Relaxed structures: YZn on amorphous HfO2

The learned potential PET-MAD made the oxide and the electrode by melting and quenching. DFT then relaxed the atoms toward forces of 0.1 eV/Å.

A periodic stack of oxide and electrode (Hf42O84Y25Zn25), relaxed in r2SCAN:
176
Lattice="10.5 0 0 0 10.5 0 0 0 25.1288" pbc="T T T"
O 7.161 0.883 0.024
Hf 3.245 2.027 0.055
O 6.622 5.002 0.121
O 4.464 3.708 0.18
O 8.671 3.46 0.485
Hf 6.641 2.949 0.693
Hf 5.657 10.314 0.816
O 4.479 8.647 0.882
O 9.912 5.63 1.05
Hf 6.008 6.896 1.106
O 1.854 8.53 1.081
O 4.018 6.195 1.194
O 9.803 8.425 1.157
O 7.105 8.826 1.2
O 2.456 0.604 1.45
Hf 0.128 3.673 1.361
O 5.031 1.714 1.496
O 2.286 3.147 1.621
Hf 0.506 10.159 1.559
Hf 0.763 6.975 1.91
O 0.102 1.794 2.228
Hf 3.804 4.481 2.186
O 5.808 4.202 2.338
O 7.576 6.351 2.392
O 9.014 10.303 2.605
O 7.372 2.265 2.657
Hf 8.367 8.32 2.8
O 5.559 10.204 2.842
O 1.095 5.049 2.855
Hf 3.837 8.924 3.002
O 5.363 7.54 3.079
Hf 2.147 1.557 3.307
O 2.348 7.567 3.437
O 1.116 10.172 3.548
Hf 5.601 1.622 3.576
O 9.238 3.737 3.632
Hf 7.365 4.528 3.588
O 10.131 7.699 3.599
Hf 9.064 1.41 3.758
O 3.794 2.807 3.754
O 3.824 5.363 3.957
O 3.584 0.321 4.152
O 7.457 8.713 4.54
O 0.857 2.397 4.636
Hf 0.497 4.321 4.672
O 7.212 1.061 4.902
O 6.104 3.445 4.885
O 7.443 5.918 5.037
Hf 5.974 7.374 5.095
O 4.164 8.507 5.129
Hf 2.932 6.762 5.229
O 9.51 0.097 5.285
Hf 0.406 9.055 5.25
Hf 4.179 3.997 5.595
O 2.198 4.77 5.799
O 1.183 7.272 5.985
O 9.983 5.138 6.138
O 4.774 5.996 6.123
Hf 7.785 9.889 6.269
Hf 3.817 10.443 6.257
O 3.993 2.036 6.441
O 1.79 9.958 6.38
Hf 8.62 6.514 6.672
Y 6.45 2.194 6.841
O 9.362 8.498 6.757
O 5.774 10.368 6.844
O 6.844 7.756 6.924
Y 1.135 5.527 7.75
Zn 8.021 4.343 8.296
Y 5.628 6.09 8.272
Y 3.414 2.467 8.669
Y 1.622 9.819 8.67
Zn 3.337 7.594 8.982
Y 5.351 9.907 9.182
Y 8.821 8.622 9.276
Zn 6.018 3.379 9.611
Y 8.575 1.81 9.759
Zn 0.821 3.692 9.969
Zn 3.185 5.185 10.041
Zn 1.001 7.136 9.989
Zn 0.904 1.245 10.746
Y 9.005 5.567 10.688
Zn 6.526 7.668 10.929
Zn 3.203 0.131 11.138
Zn 5.578 1.641 11.296
Zn 7.106 10.144 11.487
Zn 9.53 10.374 11.673
Y 3.379 7.691 11.903
Zn 0.101 8.171 11.868
Zn 1.286 5.4 12.043
Y 2.972 2.913 12.076
Y 5.86 4.964 12.085
Zn 10.292 3.146 12.242
Y 8.132 8.079 13.515
Zn 8.577 4.755 13.56
Y 4.948 10.319 13.602
Y 1.229 10.421 13.568
Y 8.009 1.812 13.656
Zn 0.703 6.948 13.974
Zn 5.143 2.92 14.242
Y 3.266 5.308 14.575
Zn 2.791 2.117 14.842
Zn 5.358 7.498 14.794
Zn 2.9 8.158 14.91
Y 0.421 3.935 15.192
Zn 9.107 6.261 15.582
Zn 9.261 10.398 15.556
Y 6.633 4.847 15.941
Zn 6.04 1.49 16.116
Zn 0.708 1.241 16.272
Y 3.359 10.403 16.607
Y 0.524 8.07 16.678
Y 6.894 9.147 16.841
Y 8.64 2.319 17.407
Y 3.784 3.235 17.467
Y 4.077 6.88 17.615
O 7.636 4.272 17.998
O 3.156 0.979 18.501
Hf 8.724 6.094 18.482
O 7.746 7.882 18.545
O 0.036 7.082 18.573
O 5.596 9.508 18.808
Hf 1.294 1.888 18.955
O 2.176 3.726 19.144
O 9.838 1.886 19.315
Hf 6.232 4.16 19.531
Hf 1.32 5.784 19.542
O 4.681 2.743 19.612
O 3.219 6.661 19.649
Hf 4.736 0.613 19.779
O 9.91 5.02 19.913
Hf 7.104 8.877 20.137
O 7.437 5.631 20.161
O 8.978 9.84 20.291
O 7.492 3.034 20.735
O 3.416 9.667 20.676
Hf 8.619 1.302 20.811
O 2.114 1.733 20.908
O 6.623 0.312 20.988
Hf 3.267 3.41 21.093
O 1.196 7.563 21.081
O 5.494 7.906 21.322
O 1.732 4.773 21.378
Hf 3.326 7.722 21.375
O 4.987 4.527 21.477
Hf 8.737 4.564 21.472
O 8.23 7.798 21.545
Hf 10.141 8.734 21.608
O 4.472 1.325 21.844
O 9.729 2.776 21.995
O 0.564 0.037 22.079
Hf 2.743 0.243 22.327
O 7.278 5.352 22.843
O 8.463 0.723 22.87
Hf 6.73 7.412 22.862
Hf 6.271 0.9 23.037
O 3.037 6.353 22.979
O 9.923 5.313 23.084
O 3.153 3.59 23.233
O 2.974 8.895 23.194
Hf 10.41 1.511 23.438
Hf 1.503 4.963 23.383
Hf 5.192 4.605 23.516
O 9.799 8.591 23.5
O 6.65 9.361 23.648
O 6.295 2.853 23.67
O 1.916 1.23 23.887
O 5.195 6.773 24.125
O 4.543 0.625 24.318
O 0.656 3.352 24.556
Hf 8.588 5.378 24.674
O 7.833 7.243 24.668
Hf 8.527 9.404 24.724
Hf 3.153 7.501 24.761
O 9.996 0.368 25.066
O 1.664 6.134 25.125

A periodic stack of oxide and electrode (Hf42O84Y25Zn25), relaxed in r2SCAN:
176
Lattice="10.5 0 0 0 10.5 0 0 0 25.3214" pbc="T T T"
O 5.619 3.987 0.041
O 7.836 1.832 0.297
O 9.281 7.658 0.371
O 7.25 9.385 0.485
O 7.483 5.847 0.587
Hf 4.557 5.936 0.561
O 2.959 7.322 0.731
O 9.801 10.45 0.726
Hf 7.669 3.869 0.873
Hf 0.764 7.29 0.991
Hf 3.796 2.985 1.136
O 5.317 1.547 1.197
Hf 7.453 7.689 1.491
O 2.297 10.148 1.583
O 9.549 3.521 1.7
O 1.858 3.58 1.662
O 5.427 7.478 1.675
Hf 3.946 8.959 1.89
Hf 9.087 1.428 2.087
O 4.393 4.745 2.201
O 0.299 5.832 2.435
O 0.594 1.422 2.5
O 7.231 2.979 2.618
O 0.531 8.326 2.738
O 7.618 0.381 3.014
O 3.918 2.395 3.121
O 8.418 8.264 3.054
O 4.874 10.191 3.086
Hf 5.859 1.509 3.221
Hf 0.526 3.73 3.226
Hf 1.158 10.188 3.388
O 7.47 5.787 3.7
O 3.15 8.403 3.71
O 9.31 2.448 4.041
Hf 9.873 6.925 3.99
Hf 4.13 4.16 4.19
O 2.26 4.907 4.33
O 9.945 10.362 4.439
Hf 7.92 3.919 4.524
O 9.827 4.903 4.612
O 5.921 3.159 4.651
Hf 7.877 9.577 4.68
O 2.467 0.249 4.803
O 4.76 5.976 4.843
O 6.073 8.559 4.984
O 6.05 0.556 5.106
O 1.059 2.783 5.149
Hf 2.84 6.855 5.062
Hf 4.336 9.718 5.129
O 0.852 7.011 5.32
Hf 6.713 6.66 5.388
O 8.505 7.691 5.448
Hf 9.62 1.497 5.924
O 3.893 3.155 6.121
O 7.826 2.497 6.231
O 7.378 4.988 6.215
Hf 2.351 1.721 6.294
O 3.581 8.272 6.319
Y 0.824 4.814 6.406
Hf 5.682 2.05 6.494
O 8.375 10.421 6.462
O 4.117 0.569 6.776
O 0.683 1.083 7.201
Y 8.003 3.977 8.033
Y 3.989 4.261 8.271
Y 3.296 7.479 8.351
Y 7.534 9.872 8.408
Zn 6.502 6.844 8.908
Y 3.873 0.319 9.055
Y 0.489 2.169 9.147
Zn 5.869 2.382 9.208
Y 9.786 7.123 9.4
Zn 1.23 9.275 9.477
Zn 1.514 5.066 9.555
Zn 5.366 8.705 10.181
Zn 9.586 10.213 10.642
Zn 9.768 4.586 10.798
Zn 4.072 5.855 11
Zn 7.799 8.497 11.014
Y 6.869 4.797 11.194
Zn 1.559 0.368 11.336
Zn 2.955 8.206 11.287
Y 6.838 0.9 11.429
Y 3.543 2.707 11.681
Zn 0.522 8.41 11.94
Zn 4.059 10.288 12.091
Zn 9.082 6.739 12.364
Y 1.472 5.665 12.52
Y 10.051 2.34 12.766
Y 5.752 7.827 12.886
Zn 6.758 2.796 13.588
Zn 1.858 0.866 13.706
Y 8.985 9.632 13.898
Y 4.696 4.999 14.21
Y 2.515 8.609 14.334
Zn 2.198 3.251 14.421
Y 8.415 5.042 14.735
Y 4.569 0.9 14.764
Zn 10.472 7.202 14.769
Zn 8.601 1.933 15.358
Zn 1.928 5.589 15.534
Zn 5.859 8.338 15.695
Zn 6.365 3.096 16.017
Zn 0.283 3.853 16.115
Y 0.698 0.84 16.401
Zn 6.304 5.797 16.719
Y 8.482 7.805 17.065
Y 6.729 0.277 17.171
Y 3.827 3.408 17.192
Zn 3.497 10.304 17.33
Y 3.659 7.372 17.406
Y 8.386 3.478 18.092
O 1.594 7.172 18.446
O 0.946 0.412 18.554
Hf 1.545 5.184 18.557
O 3.574 5.242 18.666
O 9.293 8.223 19.094
O 4.13 2.594 19.224
Hf 0.911 8.922 19.175
O 7.882 1.572 19.312
O 1.414 3.128 19.268
Hf 5.471 5.721 19.381
O 4.791 7.676 19.469
Hf 2.453 1.359 19.603
O 6.079 10.441 19.636
O 6.647 3.979 19.653
Hf 8.223 10.097 19.842
O 9.514 4.349 19.882
Hf 5.852 1.997 20.021
Hf 4.387 9.443 20.248
O 2.274 9.694 20.628
O 1.748 5.232 20.708
O 7.255 6.27 20.657
O 0.602 7.721 20.841
O 10.053 9.994 20.81
Hf 9.117 7.412 21.047
O 4.227 0.967 21.148
Hf 0.571 3.571 21.143
O 7.508 8.691 21.22
Hf 7.961 4.33 21.272
O 4.666 5.861 21.432
O 1.704 1.876 21.529
O 6.654 2.764 21.861
O 9.351 2.812 22.015
O 9.34 5.655 22.18
Hf 0.862 9.229 22.247
Hf 2.83 5.529 22.29
Hf 6.122 7.224 22.291
O 4.695 8.745 22.278
O 3.828 3.617 22.555
Hf 3.265 1.607 22.84
O 2.232 7.378 22.82
O 1.345 4.167 23.012
O 6.878 5.226 22.972
O 9.771 8.089 22.971
Hf 5.607 3.671 23.322
O 2.483 10.279 23.386
O 10.304 0.136 23.509
O 7.701 0.296 23.63
O 7.483 7.634 23.749
O 5.162 1.671 23.752
Hf 9.039 1.891 23.755
O 4.752 6.781 24.01
Hf 3.437 8.443 23.991
Hf 8.806 6.061 24.109
O 8.614 3.935 24.366
Hf 8.897 9.291 24.412
O 2.674 1.98 24.93
O 0.163 2.201 24.876
O 1.203 8.791 24.864
O 0.226 5.732 24.996
Hf 6.151 0.458 25.056
Hf 1.165 3.956 25.053
O 3.118 4.695 25.072
Hf 1.203 0.355 25.269
O 4.566 9.619 25.285

A periodic stack of oxide and electrode (Hf42O84Y25Zn25), relaxed in r2SCAN:
176
Lattice="10.5 0 0 0 10.5 0 0 0 25.4348" pbc="T T T"
Hf 5.187 0.992 0.051
Hf 7.928 8.992 0.067
Hf 2.807 8.829 0.163
Hf 5.092 6.287 0.298
O 9.34 7.519 0.564
O 1.516 10.41 0.846
O 6.381 7.862 0.933
O 1.104 5.011 1.002
O 6.647 10.416 1.096
O 6.535 5.065 1.226
O 1.392 7.569 1.216
O 3.689 4.937 1.304
O 4.046 10.128 1.324
O 2.109 2.58 1.493
O 9.911 1.812 1.633
O 5.093 2.152 1.64
O 8.999 4.383 1.617
O 3.887 7.479 1.611
O 8.864 9.573 1.882
Hf 0.298 3.526 2.329
Hf 8.036 0.893 2.365
Hf 2.433 6.216 2.439
Hf 5.378 8.957 2.543
Hf 10.009 8.027 2.596
Hf 2.319 0.319 2.745
Hf 3.943 3.255 2.696
Hf 7.444 4.832 3.026
O 0.921 9.434 3.242
O 8.448 6.645 3.3
O 7.702 2.813 3.36
O 2.084 4.27 3.413
O 0.608 6.41 3.359
O 5.263 4.517 3.571
O 6.619 10.214 3.628
O 3.61 9.492 3.659
O 9.116 0.742 3.995
O 3.49 1.839 3.996
O 5.35 7.553 4.072
O 1.152 1.215 4.229
O 10.122 3.767 4.251
O 2.995 6.39 4.552
O 9.57 8.496 4.619
Hf 1.131 5.297 5.009
O 7.18 5.394 5.084
Hf 8.712 2.333 5.166
Hf 5.18 5.699 5.234
Hf 0.243 10.09 5.175
Hf 8.528 6.947 5.392
Hf 3.685 8.411 5.398
Hf 6.971 10.235 5.631
Hf 2.29 2.131 5.714
O 6.822 1.863 5.766
O 1.809 8.916 5.881
O 10.094 5.913 6.115
O 5.095 9.657 6.122
O 8.991 0.375 6.249
O 7.426 8.353 6.246
O 1.634 3.907 6.357
O 5.008 4.292 6.702
O 4.599 6.986 6.739
O 1.142 0.935 6.81
O 3.796 1.73 6.964
Hf 5.644 2.447 7.342
Y 10.389 4.565 8.006
Y 5.949 8.402 7.975
Zn 1.117 8.553 8.005
Y 9.599 0.586 8.287
Y 4.431 5.436 8.646
Y 2.71 0.786 8.691
Zn 6.602 0.551 9.038
Zn 9.398 7.371 9.045
Zn 7.567 5.77 9.489
Zn 1.47 6.531 9.542
Zn 3.198 8.326 9.535
Zn 5.014 2.491 10.115
Zn 7.873 9.118 10.121
Zn 0.535 2.41 10.156
Y 8.019 2.785 10.226
Zn 2.261 4.241 10.25
Zn 5.826 7.276 10.699
Y 0.516 9.259 10.79
Y 4.867 9.978 11.204
Y 10.255 5.116 11.78
Zn 8.211 7.326 11.89
Y 2.971 6.628 12.045
Y 6.04 4.718 12.072
Y 2.937 2.352 12.275
Zn 10.416 1.619 12.42
Zn 5.975 1.872 12.566
Zn 2.485 9.786 12.924
Y 8.043 10.332 12.864
Y 5.808 7.374 13.905
Y 8.436 3.045 14.169
Zn 8.256 5.99 14.249
Y 10.466 7.962 14.163
Zn 0.925 3.363 14.263
Zn 5.244 3.262 14.604
Zn 2.971 8.141 14.798
Y 4.886 0.103 15.028
Y 0.982 0.483 15.118
Zn 3.009 2.366 15.214
Y 3.008 5.262 15.368
Zn 10.461 5.337 15.365
Zn 7.417 9.021 15.52
Zn 8.829 0.471 16.093
Zn 6.642 4.737 16.142
Zn 6.8 1.966 16.329
Y 8.556 6.901 17.105
Y 5.163 7.121 17.308
Y 9.76 3.035 17.474
Y 1.632 7.721 17.487
Y 4.339 2.676 17.787
Y 6.85 10.168 18.248
Hf 10.323 10.114 18.387
O 9.97 8.072 18.457
O 1.808 9.561 18.805
O 8.937 5.512 18.873
O 2.587 3.665 19.038
Hf 7.03 4.6 19.092
O 0.205 1.528 19.163
O 8.385 2.961 19.218
O 4.003 7.709 19.303
Hf 3.148 5.551 19.367
O 3.719 1.209 19.492
O 5.654 3.128 19.5
O 1.362 6.43 19.496
O 8.664 10.323 19.675
Hf 3.44 9.65 19.966
Hf 9.967 6.743 20.091
Hf 1.958 2.137 20.188
Hf 5.76 7.108 20.427
Hf 9.136 1.859 20.671
O 8.005 7.465 20.856
O 6.028 9.139 20.969
Hf 5.246 1.917 21.055
O 6.804 5.27 21.127
O 4.189 5.643 21.059
O 1.879 0.299 21.262
O 7.097 1.05 21.35
O 0.421 2.886 21.348
O 10.246 8.517 21.284
Hf 8.109 9.434 21.481
O 3.228 2.691 21.728
O 9.757 5.622 21.822
O 3.153 8.564 21.83
O 4.358 0.319 21.933
O 8.534 3.069 22.232
O 9.247 0.431 22.305
Hf 1.256 9.11 22.366
O 5.823 7.112 22.546
O 5.778 3.012 22.606
Hf 5.208 4.912 22.618
Hf 7.975 6.375 22.686
Hf 4.937 9.04 22.928
Hf 10.337 3.914 23
Hf 2.782 1.255 23.149
Hf 7.801 1.514 23.434
O 8.196 8.246 23.461
O 1.136 0.09 23.701
O 1.327 5.075 23.901
O 6.389 10.354 23.864
O 1.31 2.555 24.107
O 6.702 5.359 24.084
O 1.372 7.972 24.111
O 4.065 5.097 24.282
O 9.215 5.418 24.261
O 3.707 10.239 24.256
O 9.362 2.796 24.523
O 3.809 2.312 24.599
O 4.311 7.845 24.557
O 8.904 0.245 24.885
O 6.879 2.379 25.099
Hf 2.579 3.921 25.129
Hf 0.369 6.505 25.104
Hf 0.17 1.12 25.245
Hf 7.895 4.162 25.345
